Relaxed crystal structures

NbVI6 (P-31m), relaxed in r2SCAN+rVV10:
{"group": "P-31m", "cell": {"a": 7.128, "c": 6.507}, "sites": [["Nb", "1a", 0, 0, 0], ["V", "1b", 0, 0, 0.5], ["I", "6k", 0.3205, 0, 0.2487]]}

NbVO4 (P-421m), relaxed in r2SCAN+rVV10:
{"group": "P-42_1m", "cell": {"a": 4.666, "c": 6.016}, "sites": [["V", "2c", 0, 0.5, 0.1211], ["Nb", "2c", 0, 0.5, 0.6393], ["O", "4e", 0.2965, 0.7965, 0.1285], ["O", "4e", 0.3013, 0.8013, 0.6221]]}

Nb2V2O7F5 (Cm), relaxed in r2SCAN+rVV10:
{"group": "Cm", "cell": {"a": 12.934, "b": 7.273, "c": 7.214, "beta": 125.07}, "sites": [["V", "2a", 0.992, 0, 0.96], ["V", "2a", 0.0331, 0, 0.5264], ["Nb", "4b", 0.2639, 0.2573, 0.0362], ["O", "2a", 0.9574, 0, 0.7062], ["F", "2a", 0.0559, 0, 0.2898], ["F", "4b", 0.1231, 0.1891, 0.0695], ["F", "4b", 0.8778, 0.1871, 0.929], ["O", "4b", 0.1227, 0.1757, 0.6743], ["O", "4b", 0.8832, 0.1789, 0.3167], ["O", "2a", 0.3018, 0, 0.0489], ["O", "2a", 0.6949, 0, 0.9298]]}

Nb2V2O7F5 (P1), relaxed in r2SCAN+rVV10:
{"group": "P1", "cell": {"a": 7.103, "b": 7.321, "c": 7.293, "alpha": 60.42, "beta": 60.71, "gamma": 60.71}, "sites": [["V", "1a", 0.038, 0.992, 0.992], ["V", "1a", 0.5113, 0.0551, 0.9396], ["Nb", "1a", 0.0302, 0.5113, 0.0009], ["Nb", "1a", 0.0206, 0.9982, 0.4818], ["O", "1a", 0.331, 0.9802, 0.9247], ["F", "1a", 0.7205, 0.0767, 0.0341], ["F", "1a", 0.9587, 0.3316, 0.9193], ["O", "1a", 0.0952, 0.7252, 0.03], ["O", "1a", 0.966, 0.9698, 0.2764], ["F", "1a", 0.0953, 0.0833, 0.6698], ["O", "1a", 0.3455, 0.3285, 0.9191], ["F", "1a", 0.7053, 0.7256, 0.0389], ["F", "1a", 0.3502, 0.9714, 0.2804], ["O", "1a", 0.7068, 0.0815, 0.678], ["O", "1a", 0.9655, 0.3362, 0.29], ["O", "1a", 0.0835, 0.7122, 0.6708]]}
